Relaxed structures: amorphous Si37Ge10Se53

A learned potential made each cell by melting and quenching, and DFT then relaxed it at 0 K.

A cell of the glass, with its volume free (10 Ge, 53 Se and 37 Si atoms), relaxed in r2SCAN+rVV10:
100
Lattice="14.0942 0 0 0 14.0942 0 0 0 14.0942" pbc="T T T"
Si 10.845 13.75 0.361
Se 9.293 1.349 0.466
Se 4.021 14.023 0.482
Se 13.002 0.36 0.57
Se 11.78 7.066 0.867
Ge 1.891 0.824 1.083
Se 12.343 3.5 1.14
Si 11.66 10.681 1.12
Se 3.706 10.316 1.217
Se 8.571 8.391 1.652
Se 10.093 12.19 1.806
Si 4.405 12.353 1.948
Si 10.445 2.529 2.033
Si 10.755 8.782 2.102
Se 13.734 10.95 2.065
Si 11.424 5.229 2.26
Se 6.621 12.574 2.487
Se 2.48 3.035 2.647
Se 9.29 4.469 2.571
Si 14.058 0.284 2.667
Se 1.207 8.056 3.208
Si 0.647 2.189 3.854
Se 5.129 5.717 3.897
Si 13.764 9.59 3.966
Se 3.405 12.636 3.984
Si 11.221 1.749 4.136
Se 12.638 5.714 4.103
Se 5.855 9.337 4.229
Se 5.663 1.631 4.345
Si 11.405 9.081 4.337
Si 5.515 13.417 4.289
Se 12.476 13.906 4.342
Si 3.565 2.446 4.628
Ge 12.856 3.409 4.756
Si 2.404 7.67 5.113
Se 10.453 11.027 5.148
Si 4.734 7.585 5.235
Si 3.96 4.581 5.482
Se 0.599 11.013 5.496
Se 10.102 7.598 5.576
Se 1.858 1.401 5.704
Se 9.58 1.666 5.743
Se 1.921 5.55 5.969
Se 6.59 12.668 6.125
Si 5.887 10.484 6.198
Ge 7.563 5.812 6.462
Si 1.969 9.481 6.546
Si 9.692 9.556 6.753
Se 12.807 3.304 7.137
Si 10.602 2.85 7.43
Se 5.325 4.726 7.396
Se 3.902 10.425 7.429
Se 12.947 7.976 7.522
Ge 4.621 7.267 7.737
Ge 7.513 9.672 7.756
Se 6.635 1.589 8.041
Se 9.448 4.812 8.016
Si 7.051 7.401 8.273
Si 0.678 9.02 8.423
Si 11.321 9.371 8.427
Se 11.98 11.503 8.896
Se 1.49 12.512 9.139
Se 8.882 12.946 9.149
Ge 4.93 2.904 9.31
Se 10.403 1.835 9.461
Si 14.054 10.896 9.613
Si 7.439 11.231 9.605
Si 7.008 0.076 9.665
Se 5.504 12.447 9.828
Se 2.001 7.919 9.881
Si 9.059 3.622 10.035
Se 10.588 8.042 10.147
Se 1.78 4.357 10.227
Ge 6.753 6.322 10.396
Si 6.84 3.335 10.882
Se 13.745 1.097 11.036
Si 1.307 13.601 11.13
Se 3.11 0.911 11.363
Si 1.433 2.468 11.463
Se 4.291 9.63 11.59
Se 7.105 1.108 11.678
Se 10.251 4.639 11.692
Se 13.221 6.519 11.67
Si 6.127 8.202 11.721
Ge 7.749 10.028 11.669
Si 0.744 8.166 11.812
Si 13.987 10.452 11.94
Ge 10.046 9.296 12.132
Si 1.051 5.362 12.194
Si 8.314 5.778 12.232
Se 10.902 12.923 12.299
Si 11.777 10.846 12.847
Se 1.337 12.029 12.836
Se 6.835 4.232 13.07
Se 2.179 7.055 13.241
Se 1.155 3.495 13.499
Se 6.98 11.398 13.505
Ge 9.431 7.435 13.691
Si 5.235 9.944 13.667
Se 5.888 7.745 13.974

A cell of the glass, with its volume free (10 Ge, 53 Se and 37 Si atoms), relaxed in r2SCAN+rVV10:
100
Lattice="14.2171 0 0 0 14.2171 0 0 0 14.2171" pbc="T T T"
Ge 10.624 0.291 0.142
Si 8.663 4.601 0.377
Si 13.67 5.612 0.537
Se 0.246 7.736 0.451
Se 1.3 11.122 0.504
Se 1.405 0.582 0.623
Se 11.831 9.633 0.744
Si 11.108 2.497 0.846
Si 3.352 10.128 0.847
Si 8.758 8.197 0.876
Si 8.654 11.657 1.203
Si 4.819 11.942 1.155
Ge 7.55 0.774 1.54
Si 5.681 6.036 1.524
Se 9.71 6.246 1.584
Se 6.579 8.133 1.595
Si 3.517 6.857 1.895
Si 1.615 12.89 1.874
Ge 4.965 2.483 2.006
Ge 8.996 2.855 1.959
Ge 2.544 3.469 1.971
Ge 9.854 9.835 2.241
Se 9.691 13.535 2.193
Se 6.682 11.557 2.439
Si 12.706 2.594 2.511
Si 0.351 1.146 2.59
Se 12.92 4.968 2.634
Se 3.324 8.936 2.837
Se 3.645 12.908 2.899
Se 6.101 4.415 3.081
Se 14.093 13.236 3.332
Se 2.473 5.547 3.456
Ge 0.268 6.938 3.757
Se 1.74 2.274 3.954
Si 9.794 3.583 4.139
Se 11.279 7.541 4.436
Se 11.689 2.269 4.534
Si 10.01 5.747 5.13
Se 7.835 6.535 5.398
Se 7.177 1.094 5.527
Si 8.429 2.965 5.968
Se 13.111 10.621 6.015
Se 2.397 11.511 6.137
Se 0.296 6.544 6.196
Se 4.869 4.408 6.364
Se 9.757 12.822 6.403
Si 12.336 7.155 6.468
Se 6.068 11.816 6.542
Se 4.49 8.391 6.591
Si 7.123 4.786 6.729
Se 0.161 0.156 6.968
Si 4.216 10.623 7.049
Si 8.572 0.375 7.213
Se 11.039 5.418 7.202
Ge 0.895 9.86 7.254
Se 9.69 9.3 7.444
Se 3.944 0.793 7.497
Si 11.991 9.27 7.484
Se 9.803 2.214 7.656
Si 4.064 3.028 8.008
Se 1.818 3.506 8.046
Si 1.795 1.222 8.157
Si 9.352 11.427 8.187
Si 7.115 11.985 8.594
Si 4.888 8.275 8.824
Se 7.578 5.473 8.886
Si 13.955 13.523 9.05
Se 7.461 14.17 9.17
Se 3.808 6.433 9.547
Se 3.895 10.359 9.455
Se 11.79 13.99 9.544
Si 12.444 10.213 9.614
Se 0.289 11.314 9.56
Se 6.941 8.692 9.69
Si 10.866 11.933 9.932
Se 5.013 3.031 10.108
Si 5.687 5.198 10.145
Se 1.297 0.446 10.258
Si 6.111 10.792 10.332
Se 10.726 3.15 11.223
Ge 13.016 4.206 11.275
Se 12.404 8.68 11.299
Se 6.311 6.191 12.086
Si 10.443 11.776 12.244
Se 2.505 5.206 12.794
Se 8.984 8.349 12.771
Ge 6.292 10.979 12.805
Si 10.929 9.587 12.894
Se 14.043 2.597 12.953
Se 8.471 0.451 13.228
Se 12.003 5.802 13.157
Se 3.544 8.79 13.182
Si 8.344 12.284 13.157
Se 12.09 13.097 13.197
Si 10.557 3.954 13.312
Se 4.977 13.071 13.428
Se 5.574 2.73 13.785
Si 6.423 4.816 13.911
Si 2.382 7.057 14.121
Si 1.055 4.043 14.182

A cell of the glass, with its volume free (10 Ge, 53 Se and 37 Si atoms), relaxed in r2SCAN+rVV10:
100
Lattice="14.0668 0 0 0 14.0668 0 0 0 14.0668" pbc="T T T"
Se 12.231 5.556 0.088
Ge 4.239 1.835 0.212
Si 2.235 6.038 0.484
Se 2.063 0.645 0.605
Si 2.635 11.231 0.661
Se 1.164 4.069 1.075
Se 4.877 11.193 1.212
Si 8.394 3.656 1.651
Se 7.226 7.45 1.771
Si 3.267 3.347 1.853
Si 8.979 5.943 1.924
Se 7.896 0.082 2.214
Ge 5.626 1.114 2.265
Ge 4.602 5.31 2.345
Si 0.335 9.3 2.325
Si 2.003 7.478 2.458
Si 6.23 3.492 2.581
Se 1.355 11.379 2.571
Se 10.754 9.062 2.779
Si 9.012 1.873 3.047
Se 11.279 1.408 3.278
Si 4.712 10.612 3.4
Si 10.135 7.019 3.64
Ge 0.795 0.972 3.699
Si 3.526 8.61 3.939
Se 6.999 10.292 3.871
Se 2.873 2.252 3.971
Se 1.55 5.827 4.043
Si 6.961 7.948 4
Si 12.694 9.301 4.003
Se 11.955 5.785 4.217
Ge 4.904 0.739 4.645
Se 6.624 3.922 4.906
Se 4.222 12.224 4.947
Se 5.066 7.282 5.033
Si 8.275 2.406 5.198
Si 11.616 2.086 5.404
Se 8.641 7.313 5.37
Si 12.904 7.486 5.429
Se 13.733 2.975 5.484
Se 12.683 11.097 5.463
Se 2.108 9.179 5.677
Si 1.085 7.104 5.857
Se 1.273 13.787 5.887
Ge 6.539 11.56 6.156
Se 10.067 3.58 6.255
Se 8.063 0.627 6.584
Si 0.005 1.184 6.947
Se 11.823 0.438 7.025
Se 3.787 3.061 7.145
Se 11.601 7.885 7.266
Si 12.012 10.126 7.448
Se 6.14 9.513 7.471
Se 1.536 5.815 7.634
Se 9.991 11.066 7.982
Ge 9.628 1.768 8.193
Se 3.695 13.714 8.473
Si 2.946 1.76 8.831
Se 7.182 3.391 8.861
Si 4.919 3.849 8.928
Se 0.625 1.785 9.037
Se 8.874 6.723 9.013
Se 5.078 6.131 9.058
Se 13.579 10.486 9.113
Si 5.873 10.565 9.455
Ge 0.158 6.639 9.56
Se 11.734 4.261 9.65
Se 3.611 10.526 9.748
Se 6.915 12.623 9.659
Si 7.139 5.483 9.791
Si 10.255 11.454 10.219
Si 10.393 5.853 10.499
Si 3.333 12.658 10.475
Se 10.617 13.729 10.585
Se 3.885 2.758 10.655
Se 2.08 7.679 10.8
Si 12.109 10.163 10.894
Se 0.787 4.572 11.165
Se 6.911 9.443 11.191
Si 8.137 11.344 11.162
Ge 11.533 7.858 11.399
Se 1.264 12.893 11.364
Ge 12.694 3.626 11.967
Se 7.023 5.475 12.067
Se 7.576 1.603 12.227
Se 4.621 13.211 12.272
Si 9.236 4.975 12.364
Si 9.292 0.103 12.45
Si 1.219 6.434 12.463
Si 13.222 7.303 12.982
Se 12.749 11.027 12.961
Se 9.982 8.513 13.197
Se 8.43 12.215 13.27
Si 2.554 13.049 13.277
Si 8.99 2.907 13.498
Se 2.107 9.349 13.565
Se 10.693 1.342 13.764
Se 4.361 5.685 13.938
Si 10.032 6.405 13.977
Si 13.88 9.295 14.06

A cell of the glass, with its volume free (10 Ge, 53 Se and 37 Si atoms), relaxed in r2SCAN+rVV10:
100
Lattice="14.0888 0 0 0 14.0888 0 0 0 14.0888" pbc="T T T"
Si 0.004 0.738 0.134
Se 9.654 11.23 0.501
Se 4.34 5.939 1.086
Ge 6.172 13.112 1.22
Se 0.672 4.882 1.287
Se 6.836 8.909 1.266
Se 12.368 13.832 1.266
Si 2.193 6.576 1.432
Si 7.665 11.064 1.681
Se 5.419 2.708 1.818
Si 1.77 9.347 1.806
Se 3.7 10.562 1.762
Se 8.789 4.019 1.912
Se 14.078 10.741 1.916
Se 8.243 0.28 2.002
Se 1.414 1.22 1.967
Si 7.467 2.348 2.752
Si 4.771 4.647 2.927
Se 11.245 6.497 2.955
Si 13.844 14.077 3.036
Se 12.354 3.169 3.096
Se 1.753 7.672 3.377
Si 10.459 4.4 3.462
Si 0.824 12.026 3.629
Si 3.215 11.671 3.679
Se 4.763 13.34 3.687
Si 8.405 10.859 3.932
Ge 3.284 1.21 4.082
Se 10.651 10.332 4.112
Se 6.343 5.565 4.292
Si 12.519 1.321 4.447
Se 3.077 4.414 4.467
Si 8.825 0.209 4.551
Se 7.452 8.963 4.801
Se 7.473 2.058 4.994
Si 10.745 6.717 5.18
Se 3.868 10.109 5.282
Se 7.744 12.467 5.422
Si 9.635 8.775 5.452
Se 0.014 11.042 5.538
Se 9.75 4.685 5.608
Si 10.705 0.793 5.817
Si 1.728 0.356 5.868
Si 4.718 5.263 5.887
Se 14.003 1.889 6.144
Se 12.63 6.938 6.525
Se 11.398 12.89 6.802
Si 1.243 12.397 6.922
Se 3.852 7.044 6.976
Si 3.232 11.156 7.189
Se 3.066 1.513 7.377
Se 5.491 4.037 7.653
Se 7.893 7.186 7.661
Ge 12.053 2.153 7.824
Si 9.542 8.783 7.77
Se 4.938 12.455 8.096
Se 0.969 4.721 8.238
Si 11.678 7.997 8.334
Se 12.793 10 8.3
Si 11.134 0.045 8.688
Se 2.804 9.454 8.797
Si 3.334 13.932 8.897
Ge 4.408 5.775 8.982
Se 8.976 10.662 8.953
Se 8.852 0.367 9.072
Si 1.283 12.807 9.224
Ge 12.987 3.915 9.472
Si 8.38 6.27 9.71
Se 9.188 4.208 9.799
Si 2.461 4.624 9.936
Ge 5.147 10.325 10.205
Se 11.949 6.903 10.344
Ge 7.037 2.885 10.415
Si 12.263 10.651 10.432
Si 1.803 10.856 10.403
Si 11.99 12.981 10.527
Ge 0.212 2.112 10.565
Ge 6.19 6.298 10.646
Se 4.234 0.852 10.713
Si 0.003 13.885 10.844
Si 10.038 9.921 10.871
Si 2.616 2.49 10.962
Si 9.831 7.591 10.978
Ge 8.696 0.019 11.427
Se 0.047 9.965 11.638
Se 1.324 5.669 11.734
Se 3.517 11.197 11.85
Se 5.833 4.448 11.991
Se 7.106 12.232 11.953
Se 5.61 8.184 12.057
Se 10.845 13.668 12.366
Se 7.81 1.822 12.558
Si 8.662 10.689 12.612
Se 1.057 13.383 12.846
Se 13.405 2.637 12.966
Se 9.212 7.05 13.144
Se 2.996 2.71 13.235
Si 7.588 8.689 13.222
Si 1.214 4.058 13.337
Se 1.786 8.181 13.954

A cell of the glass, with its volume free (10 Ge, 53 Se and 37 Si atoms), relaxed in r2SCAN+rVV10:
100
Lattice="14.0253 0 0 0 14.0253 0 0 0 14.0253" pbc="T T T"
Si 8.402 1.22 0.062
Ge 0.32 5.578 0.272
Se 8.003 3.484 0.372
Si 12.601 2.453 0.482
Si 13.967 11.643 0.521
Ge 10.701 0.793 0.754
Ge 1.221 7.888 0.907
Se 3.635 7.857 1.178
Se 6.782 10.346 1.3
Se 6.835 0.122 1.375
Se 13.875 13.476 1.822
Si 1.777 2.783 1.86
Se 6.903 6.508 1.963
Ge 13.722 3.991 2.08
Ge 0.457 9.948 2.076
Se 3.643 4.079 2.356
Se 10.33 13.073 2.407
Se 10.466 5.231 2.562
Si 7.159 8.614 2.715
Se 3.819 12.375 2.832
Si 8.297 13.791 3.083
Si 5.792 11.24 3.179
Si 3.361 8.675 3.271
Si 2.346 10.72 3.408
Si 8.636 6.245 3.48
Se 1.795 1.418 3.729
Se 12.836 9.376 3.687
Se 9.077 8.491 3.881
Se 8.405 1.791 4.103
Si 3.345 2.969 4.319
Se 12.076 2.274 4.398
Se 1.925 7.336 4.422
Se 5.459 9.164 4.355
Si 11.361 4.433 4.516
Se 7.278 12.282 4.547
Se 5.237 1.885 4.964
Se 7.664 5.117 5.196
Se 13.187 5.601 5.207
Si 0.435 8.966 5.242
Si 10.211 1.536 5.493
Se 1.637 10.911 5.578
Se 2.761 4.494 5.938
Se 10.803 13.441 5.977
Si 9.713 4.701 6.15
Se 0.764 1.643 7.102
Si 4.584 1.625 7.137
Si 12.491 6.451 7.22
Se 10.196 6.597 7.335
Se 13.537 8.522 7.292
Se 4.279 13.38 7.252
Se 9.768 2.776 7.379
Si 2.634 2.84 7.48
Se 10.807 10.774 7.845
Si 9.851 12.86 7.98
Se 7.615 12.941 8.127
Se 6.197 2.65 8.426
Se 13.837 12.371 8.413
Se 3.094 8.7 8.474
Se 13.277 5.025 8.829
Ge 1.079 0.258 9.019
Se 7.018 7.042 9.045
Ge 7.488 10.587 9.004
Si 3.222 13.155 9.27
Se 10.723 0.139 9.63
Se 2.642 3.675 9.616
Ge 3.072 10.804 9.718
Ge 11.583 8.116 9.881
Si 4.902 3.726 9.974
Si 11.403 10.496 10.099
Si 5.342 6.059 10.281
Si 3.611 7.703 10.464
Ge 5.378 10.965 10.528
Se 13.906 1.567 10.602
Si 13.314 6.552 10.581
Si 13.376 11.789 10.597
Se 8.662 4.062 10.683
Si 8.289 6.349 10.842
Si 9.165 10.955 10.807
Se 4.503 13.27 11.162
Si 1.549 6.859 11.322
Si 9.588 13.184 11.398
Si 1.317 10.708 11.469
Si 10.014 7.776 11.663
Si 13.346 13.825 11.929
Se 7.837 0.558 11.96
Se 4.74 9.038 12.008
Se 5.181 2.811 12.073
Si 7.131 3.923 12.373
Se 6.478 6.183 12.429
Se 11.895 3.417 12.51
Se 0.662 8.668 12.575
Se 8.761 9.497 12.568
Si 12.541 5.629 12.673
Se 2.207 5.248 12.814
Si 11.306 13.364 12.957
Se 1.939 11.828 13.366
Se 11.965 11.172 13.54
Se 10.819 6.847 13.595
Si 0.147 0.763 13.927
Se 2.272 1.599 13.965

A cell of the glass, with its volume free (10 Ge, 53 Se and 37 Si atoms), relaxed in r2SCAN+rVV10:
100
Lattice="14.0776 0 0 0 14.0776 0 0 0 14.0776" pbc="T T T"
Se 2.41 0.312 0.146
Si 1.456 5.574 0.273
Se 7.794 7.544 0.457
Se 8.992 4.112 1.055
Se 3.094 7.037 1.08
Se 8.726 0.435 1.496
Si 6.628 13.279 1.482
Se 5.629 2.643 1.638
Se 12.05 5.748 1.568
Se 12.739 9.271 2.046
Si 7.815 2.519 2.158
Si 0.089 5.018 2.175
Si 2.758 0.584 2.349
Se 7.224 11.387 2.526
Si 5.077 0.608 2.569
Se 3.265 10.929 2.636
Se 13.964 2.77 2.664
Se 13.784 12.569 2.807
Si 11.607 7.511 2.984
Se 9.333 7.8 3.444
Se 3.194 4.361 3.455
Ge 1.961 12.702 3.556
Si 1.977 2.417 3.673
Si 12.823 10.733 3.802
Se 5.531 8.481 4.031
Si 1.337 5.591 4.073
Se 1.755 7.822 4.067
Se 8.431 2.935 4.292
Se 10.798 11.642 4.308
Si 4.503 10.456 4.514
Si 6.269 11.981 4.588
Si 5.539 0.142 4.774
Si 12.089 7.166 5.207
Si 7.454 1.246 5.547
Se 11.361 5.002 5.486
Se 6.114 5.346 5.649
Si 10.025 8.271 5.621
Si 0.14 7.955 5.666
Se 9.194 13.9 5.744
Se 13.726 10.162 5.835
Se 12.554 1.841 5.971
Ge 2.364 12.612 6.013
Si 2.191 1.947 6.106
Ge 4.797 7.436 6.088
Si 9.878 10.571 6.155
Si 7.933 12.037 6.248
Si 0.872 5.022 6.344
Si 3.897 0.325 6.497
Se 3.293 10.44 6.472
Si 12.927 3.954 6.759
Si 0.263 1.115 7.248
Se 2.678 3.915 7.193
Se 0.282 12.908 7.204
Se 6.978 2.097 7.6
Se 0.828 6.981 7.593
Si 9.148 7.489 7.63
Si 6.8 5.76 7.734
Se 6.866 8.109 7.871
Si 5.604 0.327 8.17
Se 8.957 5.279 8.245
Se 10.802 10.921 8.235
Se 6.748 12.333 8.24
Se 12.877 4.07 9.07
Se 5.381 4.638 9.153
Ge 10.451 8.77 9.292
Se 0.217 10.022 9.33
Si 13.479 1.852 9.382
Ge 2.586 14.069 9.525
Se 11.379 0.846 9.61
Se 3.817 8.733 9.784
Se 4.834 0.868 10.213
Ge 12.812 8.435 10.549
Si 2.09 10.083 10.543
Se 1.607 5.831 10.646
Se 3.229 11.995 10.77
Si 5.377 5.777 11.101
Se 7.098 7.362 11.079
Ge 0.96 1.184 11.16
Si 3.442 6.995 11.198
Si 11.713 0.392 11.81
Ge 9.889 8.695 11.776
Se 8.086 2.009 11.994
Se 9.89 5.245 12.06
Se 8.155 10.476 12.056
Se 13.673 13.416 12.085
Ge 0.23 6.987 12.321
Se 11.928 9.876 12.29
Se 10.153 12.92 12.553
Se 1.399 9.296 12.727
Si 7.872 6.005 12.856
Si 6.872 8.898 12.917
Se 6.016 4.659 12.974
Si 9.669 3.219 13.087
Si 8.408 0.13 13.191
Si 3.359 8.134 13.225
Se 11.674 2.2 13.334
Se 6.389 13.157 13.29
Ge 0.868 2.167 13.528
Se 4.891 9.811 13.496
Se 2.693 3.873 13.582
